Relaxed structures from a DFT study of these cases:
- an O vacancy near the interface of amorphous HfO2 on amorphous InGa3Zn2O8
- an O vacancy with added 2 F near the interface of amorphous HfO2 on amorphous InGa3Zn2O8

They can include metastable forms and reference structures, such as a clean host or a free molecule. Learned potentials proposed many of the starting structures, and made any amorphous part.

A periodic cell (F2Ga30Hf40In10O159Zn20), relaxed in r2SCAN:
261
Lattice="11 0 0 0 11 0 0 0 25.96" pbc="T T T"
O 6.259 8.405 0.019
Ga 0.855 4.853 0.184
O 0.626 1.338 0.375
Ga 1.798 9.358 0.541
O 4.506 5.739 0.734
O 4.262 10.979 0.659
O 0.482 8.09 0.849
O 10.266 5.837 0.946
O 3.424 8.444 0.916
Zn 4.767 1.877 0.977
In 9.746 2.429 1.093
O 7.699 9.956 1.317
Zn 7.289 0.846 1.704
O 1.819 5.513 1.674
O 7.166 5.843 1.706
Zn 7.067 7.959 1.781
In 9.784 9.791 1.817
O 1.044 10.372 1.928
Ga 1.402 1.288 2.125
O 6.223 2.597 2.129
Zn 5.702 4.551 2.064
Ga 4.488 9.751 2.083
O 3.155 2.016 2.17
Ga 0.496 6.77 2.272
O 9.004 7.757 2.344
O 0.592 3.031 2.384
O 9.341 0.846 2.467
O 8.901 3.717 2.547
Ga 8.88 5.605 2.529
In 3.46 6.743 2.47
Zn 2.608 3.828 2.691
O 5.224 8.052 2.86
O 5.764 0.029 2.957
O 1.696 7.844 3.171
O 4.236 4.851 3.364
O 3.339 10.142 3.476
Zn 7.559 2.853 3.607
O 10.576 5.789 3.564
Zn 4.053 0.987 3.686
Ga 1.489 9.66 3.713
Ga 0.144 4.053 3.895
O 10.309 9.61 3.966
O 1.163 0.737 4.057
O 8.156 6.019 4.302
Ga 6.742 10.603 4.432
In 10.079 0.757 4.505
In 9.076 7.911 4.498
O 1.881 4.263 4.565
Ga 5.478 7.828 4.706
O 7.111 8.844 4.683
O 3.464 6.84 4.842
O 8.016 0.91 4.932
O 10.224 2.914 5.013
O 6.605 3.508 5.087
Ga 3.476 4.99 5.154
O 3.665 1.937 5.25
Ga 7.205 5.138 5.562
O 1.622 9.345 5.582
O 5.875 6.381 5.727
O 5.834 0.196 5.923
In 1.905 1.169 6.011
Ga 2.753 8.017 6.035
Zn 5.075 2.82 6.144
O 4.566 8.626 6.312
O 9.737 7.868 6.471
O 10.813 0.282 6.575
Ga 7.431 1.013 6.75
Zn 0.032 9.276 6.719
Ga 10.449 3.32 6.791
O 4.102 4.457 6.826
O 10.445 5.107 7.135
Ga 4.733 10.31 7.071
O 1.093 2.63 7.274
O 7.871 5.135 7.307
Zn 5.606 7.147 7.44
O 3.048 10.984 7.428
O 6.303 2.239 7.554
O 9.094 2.261 7.575
Ga 9.054 6.579 7.617
O 2.012 7.436 7.617
O 8.314 10.673 7.755
Zn 0.885 5.885 7.952
Ga 9.893 0.579 8.216
O 7.371 7.57 8.223
O 5.811 10.283 8.53
In 7.688 3.521 8.68
Ga 4.196 4.553 8.75
O 0.432 9.765 8.692
Ga 7.443 9.334 8.846
O 4.498 6.534 8.921
Ga 2.23 10.302 8.948
Zn 1.802 2.428 8.993
Zn 5.498 1.33 9.125
O 3.765 2.773 9.174
O 10.187 6.838 9.174
O 2.221 5.38 9.307
Ga 2.774 7.307 9.367
O 3.456 9.062 9.547
O 5.996 4.508 9.631
O 9.851 0.879 10.05
O 7.156 1.938 10.024
Ga 10.729 8.64 10.034
O 2.014 0.732 10.051
O 8.935 9.238 10.126
In 6.297 6.519 10.241
O 0.649 3.051 10.457
O 8.771 4.146 10.486
O 6.397 8.73 10.5
Ga 9.527 5.835 10.649
O 1.347 7.75 10.625
O 4.823 0.494 10.692
Ga 4.808 9.7 10.735
Ga 1.501 4.599 10.876
Ga 8.249 0.877 11.019
Zn 0.476 0.498 11.136
O 8.132 6.816 11.191
In 3.556 1.984 11.279
Zn 6.948 3.439 11.499
O 3.177 4.118 11.451
O 0.008 5.373 11.656
Ga 7.941 8.745 11.695
O 5.111 6.514 11.934
O 0.126 9.6 11.858
In 10.09 3.119 12.041
F 5.235 2.818 12.233
O 7.725 10.62 12.241
O 4.438 9.204 12.448
O 8.186 2.111 12.485
Ga 3.855 5.38 12.515
Ga 1.182 8.081 12.53
O 10.896 1.297 12.812
O 2.817 0.923 12.914
O 2.289 6.431 12.944
F 6.783 4.483 13.221
Zn 5.714 7.913 13.223
O 1.255 3.66 13.303
O 10.667 7.367 13.395
O 7.61 8.179 13.398
Zn 10.322 10.413 13.44
Zn 3.493 10.224 13.677
O 9.716 4.233 13.805
Hf 0.329 5.473 13.843
Hf 7.398 0.853 14.096
Hf 1.526 1.893 14.085
O 2.085 8.658 14.172
O 4.26 5.251 14.334
Zn 8.944 7.395 14.545
O 5.765 2.127 14.744
O 8.909 10.716 14.746
Hf 3.193 7.02 14.854
Hf 5.759 4.116 15.003
O 4.964 7.953 15.019
O 0.536 10.856 15.012
O 8.472 2.185 15.327
O 6.087 10.667 15.255
O 1.684 5.662 15.395
O 2.998 2.456 15.474
O 10.095 5.97 15.584
O 3.295 10.624 15.56
O 7.337 5.162 15.667
O 0.38 2.241 15.755
Hf 9.123 4.134 15.816
Hf 9.938 0.894 16.102
Hf 4.587 1.071 16.101
O 7.967 7.936 16.167
Hf 1.51 9.534 16.194
Hf 6.195 8.93 16.451
O 2.671 7.738 16.68
O 10.986 8.124 16.702
O 5.4 4.013 16.982
Hf 1.822 3.038 17.128
O 10.941 4.154 17.061
Hf 0.667 6.221 17.078
O 10.233 10.413 17.474
O 5.936 1.259 17.602
O 5.489 7.247 17.571
O 8.443 4.294 17.736
Hf 9.156 8.541 17.741
Hf 6.86 5.689 17.793
O 9.5 1.841 17.888
O 3.496 1.942 17.881
O 7.549 9.801 17.877
O 2.182 10.142 17.92
O 2.173 4.869 18.019
O 4.987 9.752 17.976
O 1.046 1.837 18.549
Hf 3.689 8.147 18.48
O 8.258 6.896 18.679
Hf 5.281 2.904 18.776
Hf 10.053 3.667 18.907
O 10.752 5.805 18.913
O 1.655 7.572 19.034
Hf 6.403 10.992 19.22
Hf 10.062 0.43 19.252
Hf 2.673 0.562 19.318
O 6.069 4.814 19.401
O 10.133 8.503 19.554
O 3.837 6.498 19.679
O 6.913 2.14 19.782
Hf 1.774 5.664 19.926
O 4.627 0.977 19.987
O 3.261 9.472 20.123
O 8.355 10.847 20.137
O 0.774 10.842 20.189
O 0.721 3.937 20.334
O 8.862 4.558 20.279
O 9.861 2.103 20.448
O 4.194 3.475 20.422
Hf 9.462 6.535 20.454
Hf 0.965 8.82 20.542
O 6.137 9.782 20.93
O 2.366 1.646 21.138
Hf 4.74 5.353 21.171
Hf 7.61 3.282 21.281
O 0.396 6.824 21.283
O 8.052 7.714 21.324
Hf 0.553 2.312 21.525
O 2.656 5.617 21.747
Hf 8.092 9.659 21.813
Hf 4.375 9.075 21.877
O 10.267 9.499 21.944
Hf 4.215 2.039 21.993
O 6.636 4.927 21.973
O 5.292 7.205 22.018
O 2.282 8.463 22.166
O 6.231 2.158 22.5
O 9.129 5.748 22.496
O 4.234 10.992 22.526
O 8.711 2.815 22.92
O 4.24 3.99 22.897
Hf 7.227 6.701 22.953
O 0.481 3.491 23.125
Hf 1.625 6.782 23.08
O 0.422 0.951 23.227
O 7.161 8.738 23.482
O 8.657 10.78 23.499
Hf 10.657 10.17 23.754
Hf 9.663 4.375 23.852
O 3.166 1.734 24.026
O 0.323 8.219 23.977
O 4.264 8.938 24.024
Hf 7.106 2.211 24.401
O 3.089 6.365 24.411
O 0.298 5.8 24.51
O 5.78 5.973 24.463
Hf 3.916 10.878 24.559
O 6.065 0.327 24.703
Hf 1.266 2.187 24.663
Hf 4.134 4.485 24.786
O 8.433 6.658 24.757
O 1.907 10.305 24.946
O 8.017 3.962 25.02
Hf 7.484 9.959 25.149
O 5.422 3.011 25.403
Hf 10.177 7.362 25.395
Hf 4.616 7.46 25.359
O 10.661 3.501 25.521
O 2.32 3.833 25.474
O 9.591 9.429 25.505
Zn 7.196 5.501 25.802
O 8.211 1.304 25.885

A periodic cell (F2Ga30Hf40In10O159Zn20), relaxed in r2SCAN:
261
Lattice="11 0 0 0 11 0 0 0 25.96" pbc="T T T"
O 6.272 8.419 0.028
Ga 0.863 4.863 0.185
O 0.647 1.339 0.366
Ga 1.814 9.36 0.544
O 4.521 5.748 0.73
O 4.263 10.973 0.658
O 10.28 5.84 0.949
O 0.496 8.09 0.852
O 3.437 8.443 0.916
Zn 4.783 1.869 0.98
In 9.768 2.417 1.093
O 7.724 9.953 1.331
Zn 7.308 0.84 1.708
O 1.832 5.5 1.679
O 7.181 5.835 1.716
Zn 7.083 7.954 1.79
In 9.812 9.782 1.828
O 1.067 10.365 1.936
Ga 1.424 1.27 2.128
O 6.25 2.578 2.124
Zn 5.733 4.534 2.091
Ga 4.499 9.736 2.081
O 3.174 2.002 2.172
Ga 0.515 6.764 2.277
O 9.025 7.752 2.342
O 0.612 3.006 2.392
O 9.379 0.836 2.467
O 8.925 3.703 2.548
Ga 8.903 5.591 2.526
In 3.479 6.722 2.475
Zn 2.626 3.811 2.696
O 5.777 0.011 2.945
O 5.235 8.031 2.865
O 1.724 7.832 3.164
O 4.254 4.827 3.364
O 3.364 10.123 3.485
Zn 7.6 2.808 3.606
O 10.602 5.771 3.564
Zn 4.067 0.968 3.689
Ga 1.524 9.635 3.741
Ga 0.171 4.037 3.9
O 10.344 9.59 3.975
O 1.207 0.704 4.075
O 8.186 6.007 4.293
Ga 6.761 10.571 4.41
In 10.119 0.741 4.506
In 9.097 7.898 4.501
O 1.907 4.228 4.572
Ga 5.484 7.793 4.712
O 7.124 8.813 4.678
O 8.04 0.886 4.901
O 3.472 6.795 4.853
O 10.263 2.896 5.025
O 6.615 3.5 5.047
Ga 3.496 4.953 5.173
O 3.689 1.921 5.253
Ga 7.238 5.114 5.54
O 1.666 9.266 5.612
O 5.895 6.337 5.72
O 5.859 0.159 5.906
In 1.952 1.127 6.04
Zn 5.108 2.81 6.117
Ga 2.766 7.921 6.103
O 4.587 8.56 6.324
O 9.771 7.829 6.464
O 10.87 0.248 6.551
Ga 7.468 0.954 6.725
Zn 0.068 9.235 6.723
Ga 10.518 3.284 6.803
O 4.12 4.417 6.856
Ga 4.786 10.243 7.064
O 10.548 5.052 7.21
O 1.139 2.568 7.327
O 7.95 5.076 7.261
Zn 5.66 7.101 7.441
O 3.121 10.95 7.441
O 6.358 2.219 7.504
O 9.138 2.22 7.545
Ga 9.15 6.507 7.602
O 2.087 7.264 7.681
O 8.387 10.623 7.694
Ga 9.95 0.55 8.178
Zn 0.951 5.739 8.2
O 7.436 7.476 8.221
O 5.914 10.183 8.476
In 7.751 3.48 8.635
O 0.525 9.722 8.661
Ga 4.224 4.524 8.794
Ga 7.531 9.261 8.783
O 4.585 6.463 8.935
Zn 5.481 1.345 9.015
Ga 2.323 10.266 8.977
Zn 1.866 2.407 9.055
O 3.829 2.757 9.24
O 10.28 6.791 9.164
Ga 2.839 7.231 9.441
O 3.529 8.973 9.525
O 2.352 5.304 9.561
O 6.078 4.433 9.714
O 9.893 0.862 9.995
O 7.14 1.877 9.982
Ga 10.796 8.626 10.002
O 8.996 9.144 10.035
O 2.035 0.682 10.07
In 6.363 6.477 10.252
O 4.668 0.381 10.389
O 8.858 4.104 10.408
O 0.771 2.998 10.547
O 6.476 8.679 10.492
Ga 9.624 5.788 10.624
O 1.396 7.774 10.651
Ga 4.888 9.629 10.686
Ga 8.299 0.876 10.97
Zn 0.499 0.473 11.131
Ga 1.681 4.433 11.205
O 8.209 6.737 11.195
In 3.673 1.815 11.376
Zn 6.989 3.374 11.374
Ga 8.035 8.654 11.644
O 3.446 3.913 11.694
O 0.078 5.34 11.652
O 0.06 9.583 11.832
O 5.143 6.575 11.935
In 10.114 3.125 12.03
O 8.011 10.537 12.171
O 8.219 2.144 12.409
O 4.539 9.308 12.44
Ga 1.137 8.102 12.525
F 5.727 1.342 12.563
Ga 4.022 5.358 12.61
O 10.822 1.241 12.778
O 2.346 6.356 12.928
O 2.735 0.903 12.958
F 6.109 4.114 12.96
O 1.215 3.638 13.217
Zn 5.745 7.985 13.233
Zn 9.883 10.468 13.17
O 10.657 7.341 13.375
O 7.652 8.148 13.373
O 9.641 4.314 13.747
Zn 3.491 10.213 13.677
Hf 0.307 5.485 13.829
Hf 7.146 0.988 14.064
Hf 1.37 1.831 14.107
O 2.043 8.674 14.123
O 4.288 5.324 14.458
Zn 8.862 7.28 14.587
O 8.753 10.824 14.694
O 5.544 2.183 14.924
Hf 3.157 7.049 14.851
O 4.923 8.012 15.003
O 0.507 0.05 15.137
Hf 5.756 4.152 15.121
O 8.227 2.264 15.297
O 5.999 10.716 15.277
O 1.659 5.675 15.399
O 10.977 2.499 15.542
O 7.375 5.168 15.523
O 2.758 2.341 15.555
O 10.095 5.965 15.592
O 3.239 10.561 15.558
Hf 9.204 4.062 15.795
Hf 9.781 0.931 16.03
Hf 4.479 1.016 16.209
O 7.903 7.932 16.2
Hf 1.445 9.606 16.188
Hf 6.14 8.973 16.453
O 2.603 7.764 16.676
O 10.927 8.171 16.699
O 5.387 4.146 17.058
O 10.954 4.209 17.13
Hf 0.66 6.29 17.079
Hf 1.739 3.092 17.163
O 10.119 10.47 17.446
O 5.899 1.323 17.642
O 5.441 7.323 17.588
O 8.425 4.393 17.676
O 9.424 1.928 17.842
Hf 6.853 5.761 17.801
Hf 9.106 8.589 17.75
O 3.454 2.022 17.944
O 7.472 9.828 17.89
O 4.89 9.863 17.91
O 2.111 10.187 17.923
O 2.185 4.905 18.036
O 0.96 1.815 18.49
Hf 3.639 8.204 18.467
O 8.223 6.958 18.715
Hf 5.261 2.969 18.803
Hf 9.987 3.735 18.912
O 10.728 5.864 18.919
O 1.625 7.615 19.032
Hf 6.395 0.06 19.239
Hf 10.057 0.515 19.197
Hf 2.652 0.588 19.346
O 6.058 4.903 19.418
O 10.113 8.547 19.552
O 3.812 6.579 19.706
O 6.895 2.198 19.802
Hf 1.753 5.705 19.928
O 4.61 1.016 20.016
O 3.234 9.537 20.113
O 8.361 10.895 20.124
O 0.736 10.898 20.198
O 0.694 3.963 20.305
O 8.801 4.623 20.262
O 9.817 2.168 20.434
O 4.194 3.524 20.447
Hf 9.45 6.583 20.46
Hf 0.929 8.867 20.547
O 6.132 9.822 20.932
O 2.34 1.709 21.124
Hf 4.731 5.408 21.179
Hf 7.602 3.322 21.309
O 0.386 6.865 21.289
O 8.046 7.756 21.336
Hf 0.515 2.35 21.524
O 2.638 5.635 21.747
Hf 8.095 9.702 21.811
Hf 4.361 9.105 21.872
Hf 4.201 2.074 22.006
O 6.622 4.96 21.991
O 5.295 7.246 22.033
O 10.266 9.516 21.953
O 2.28 8.491 22.155
O 4.215 0.018 22.525
O 6.22 2.186 22.512
O 9.125 5.762 22.485
O 8.708 2.847 22.935
O 4.234 4.024 22.91
Hf 7.233 6.73 22.96
O 0.459 3.521 23.122
Hf 1.628 6.809 23.083
O 0.422 0.972 23.221
O 7.194 8.76 23.5
O 8.664 10.813 23.5
Hf 10.662 10.19 23.763
Hf 9.647 4.417 23.88
O 3.161 1.752 24.023
O 0.322 8.235 23.979
O 4.278 8.961 24.018
Hf 7.106 2.218 24.411
O 3.095 6.392 24.411
O 0.306 5.818 24.514
O 5.791 5.997 24.467
Hf 3.912 10.895 24.561
O 6.064 0.34 24.705
Hf 1.262 2.21 24.655
Hf 4.14 4.505 24.802
O 8.46 6.619 24.755
O 1.911 10.301 24.942
O 8.017 3.956 25.052
Hf 7.496 9.984 25.163
O 5.42 3.018 25.408
Hf 10.186 7.377 25.402
Hf 4.627 7.482 25.358
O 10.666 3.511 25.525
O 2.323 3.849 25.468
O 9.598 9.438 25.504
Zn 7.185 5.504 25.811
O 8.221 1.289 25.883

A periodic cell (F2Ga30Hf40In10O159Zn20, charge +1, net moment 1 μB), relaxed in r2SCAN:
261
Lattice="11 0 0 0 11 0 0 0 25.96" pbc="T T T"
O 6.27 8.396 0.027
Ga 0.847 4.846 0.19
O 0.606 1.331 0.377
Ga 1.793 9.349 0.543
O 4.508 5.734 0.737
O 4.267 10.975 0.659
O 0.454 8.1 0.869
O 3.421 8.438 0.911
Zn 4.751 1.88 0.969
O 10.259 5.838 0.96
In 9.732 2.419 1.093
O 7.674 9.951 1.323
Zn 7.26 0.839 1.708
O 1.818 5.509 1.675
O 7.164 5.838 1.703
Zn 7.064 7.94 1.772
In 9.792 9.778 1.812
O 1.053 10.372 1.931
Ga 1.395 1.287 2.122
O 6.214 2.589 2.136
Zn 5.695 4.546 2.062
Ga 4.486 9.746 2.08
O 3.149 2.016 2.169
Ga 0.503 6.763 2.279
O 8.967 7.764 2.341
O 0.583 3.028 2.388
O 9.321 0.824 2.459
O 8.886 3.705 2.548
Ga 8.879 5.592 2.53
In 3.464 6.739 2.466
Zn 2.604 3.827 2.696
O 5.229 8.051 2.855
O 5.771 0.031 2.961
O 1.704 7.842 3.17
O 4.235 4.848 3.368
O 3.349 10.139 3.482
Zn 7.554 2.838 3.621
O 10.57 5.79 3.567
Zn 4.051 0.989 3.682
Ga 1.495 9.659 3.712
Ga 0.143 4.052 3.901
O 10.304 9.597 3.96
O 1.157 0.731 4.056
O 8.15 6.011 4.3
Ga 6.737 10.601 4.447
In 10.073 0.746 4.499
In 9.061 7.907 4.501
O 1.88 4.268 4.569
Ga 5.469 7.824 4.706
O 7.101 8.842 4.695
O 3.469 6.847 4.842
O 8.01 0.918 4.925
O 10.22 2.907 5.012
O 6.609 3.494 5.109
Ga 3.477 4.997 5.158
O 3.659 1.93 5.251
Ga 7.201 5.134 5.565
O 1.622 9.349 5.583
O 5.866 6.372 5.723
O 5.837 0.201 5.939
In 1.895 1.161 6.008
Ga 2.753 8.021 6.037
Zn 5.061 2.82 6.146
O 4.566 8.628 6.322
O 9.732 7.861 6.47
O 10.796 0.274 6.57
Ga 7.436 1.04 6.747
Zn 0.027 9.27 6.71
Ga 10.439 3.31 6.79
O 4.092 4.454 6.833
O 10.436 5.095 7.144
Ga 4.728 10.315 7.076
O 1.08 2.614 7.28
O 7.861 5.138 7.313
Zn 5.6 7.139 7.435
O 3.043 10.989 7.431
O 6.284 2.244 7.568
O 9.07 2.253 7.565
Ga 9.053 6.575 7.619
O 2.008 7.43 7.614
O 8.293 10.678 7.75
Zn 0.892 5.87 7.934
Ga 9.883 0.567 8.211
O 7.361 7.572 8.22
O 5.784 10.295 8.561
In 7.684 3.528 8.685
O 0.425 9.765 8.687
Ga 4.185 4.552 8.757
Ga 7.439 9.336 8.833
O 4.496 6.532 8.923
Ga 2.219 10.299 8.944
Zn 1.8 2.414 8.994
Zn 5.48 1.355 9.13
O 3.775 2.758 9.18
O 10.179 6.834 9.177
O 2.224 5.367 9.298
Ga 2.769 7.302 9.364
O 3.447 9.061 9.543
O 5.99 4.506 9.649
O 9.843 0.882 10.042
O 7.143 1.932 10.024
Ga 10.728 8.632 10.025
O 2.018 0.724 10.059
O 8.935 9.238 10.105
In 6.293 6.521 10.238
O 0.658 3.044 10.461
O 8.765 4.143 10.487
O 6.401 8.726 10.492
O 1.346 7.744 10.621
O 4.835 0.509 10.702
Ga 9.526 5.831 10.651
Ga 4.821 9.709 10.686
Ga 1.5 4.599 10.874
Ga 8.246 0.874 11.018
Zn 0.468 0.49 11.129
O 8.13 6.819 11.195
In 3.541 1.989 11.294
O 3.186 4.13 11.442
Zn 6.937 3.441 11.505
O 0.006 5.369 11.653
Ga 7.951 8.753 11.672
O 0.111 9.591 11.85
O 5.083 6.553 11.924
In 10.09 3.115 12.04
F 5.229 2.806 12.238
O 7.741 10.606 12.24
O 4.474 9.261 12.431
O 8.173 2.107 12.478
Ga 3.848 5.391 12.518
Ga 1.17 8.079 12.527
O 10.891 1.292 12.805
O 2.814 0.915 12.92
O 2.279 6.431 12.945
F 6.758 4.501 13.206
Zn 5.699 7.933 13.2
O 1.254 3.653 13.297
O 10.657 7.363 13.395
O 7.601 8.149 13.372
Zn 10.315 10.416 13.437
Zn 3.487 10.221 13.683
O 9.711 4.228 13.8
Hf 0.326 5.466 13.843
Hf 7.389 0.857 14.102
Hf 1.517 1.887 14.09
O 2.088 8.664 14.155
O 4.257 5.261 14.331
Zn 8.961 7.405 14.558
O 5.759 2.131 14.746
O 8.9 10.711 14.743
Hf 3.186 7.022 14.857
Hf 5.753 4.12 15.005
O 4.958 7.968 14.994
O 0.531 10.858 15.008
O 8.463 2.18 15.323
O 6.078 10.666 15.25
O 1.679 5.662 15.395
O 2.987 2.455 15.473
O 10.09 5.964 15.581
O 3.287 10.623 15.561
O 7.332 5.16 15.662
O 0.366 2.244 15.751
Hf 9.118 4.13 15.816
Hf 9.929 0.891 16.101
Hf 4.576 1.075 16.101
O 7.965 7.957 16.147
Hf 1.498 9.537 16.2
Hf 6.185 8.932 16.453
O 2.665 7.745 16.676
O 10.976 8.121 16.696
O 5.391 4.011 16.981
Hf 1.811 3.039 17.129
O 10.933 4.154 17.062
Hf 0.66 6.219 17.081
O 5.479 7.241 17.55
O 10.233 10.411 17.472
O 5.923 1.254 17.603
O 8.432 4.289 17.732
Hf 9.148 8.543 17.739
Hf 6.85 5.68 17.793
O 9.49 1.838 17.885
O 3.484 1.942 17.881
O 7.54 9.8 17.876
O 2.171 10.146 17.92
O 2.165 4.868 18.02
O 4.98 9.745 17.982
Hf 3.68 8.143 18.48
O 1.033 1.838 18.55
O 8.249 6.896 18.667
Hf 5.269 2.901 18.777
Hf 10.043 3.665 18.906
O 10.743 5.802 18.913
O 1.647 7.568 19.03
Hf 6.393 10.99 19.222
Hf 10.055 0.43 19.251
Hf 2.659 0.564 19.32
O 6.058 4.811 19.401
O 10.126 8.501 19.553
O 3.832 6.499 19.68
O 6.901 2.135 19.784
Hf 1.766 5.661 19.928
O 4.614 0.975 19.99
O 3.248 9.466 20.123
O 8.348 10.841 20.136
O 0.764 10.838 20.189
O 0.708 3.937 20.337
O 8.846 4.557 20.27
O 4.181 3.474 20.422
Hf 9.456 6.532 20.449
O 9.846 2.103 20.45
Hf 0.959 8.818 20.541
O 6.13 9.781 20.937
O 2.349 1.648 21.141
Hf 4.732 5.35 21.171
Hf 7.606 3.277 21.279
O 0.389 6.823 21.284
O 8.042 7.71 21.319
Hf 0.538 2.315 21.53
O 2.65 5.618 21.749
Hf 8.087 9.654 21.808
Hf 4.365 9.071 21.874
O 10.259 9.494 21.949
Hf 4.2 2.035 21.989
O 6.628 4.92 21.973
O 5.288 7.202 22.021
O 2.273 8.461 22.172
O 6.218 2.156 22.501
O 9.124 5.738 22.485
O 4.214 10.987 22.526
O 8.696 2.817 22.928
O 4.229 3.986 22.897
Hf 7.223 6.69 22.944
O 0.463 3.491 23.134
Hf 1.615 6.78 23.081
O 0.412 0.947 23.231
O 7.171 8.726 23.491
O 8.647 10.783 23.498
Hf 10.65 10.166 23.756
Hf 9.647 4.38 23.864
O 3.154 1.732 24.03
O 0.314 8.215 23.988
O 4.27 8.935 24.027
Hf 7.09 2.2 24.393
O 3.085 6.365 24.417
O 0.294 5.798 24.521
O 5.777 5.967 24.464
Hf 3.902 10.875 24.556
O 6.051 0.322 24.689
Hf 1.252 2.186 24.664
Hf 4.122 4.478 24.783
O 8.441 6.61 24.75
O 1.899 10.297 24.949
O 8.014 3.929 25.048
Hf 7.476 9.963 25.133
O 5.413 3.006 25.402
Hf 10.167 7.355 25.4
Hf 4.612 7.453 25.351
O 10.65 3.499 25.53
O 2.312 3.827 25.479
O 9.572 9.422 25.51
Zn 7.183 5.477 25.799
O 8.18 1.27 25.901
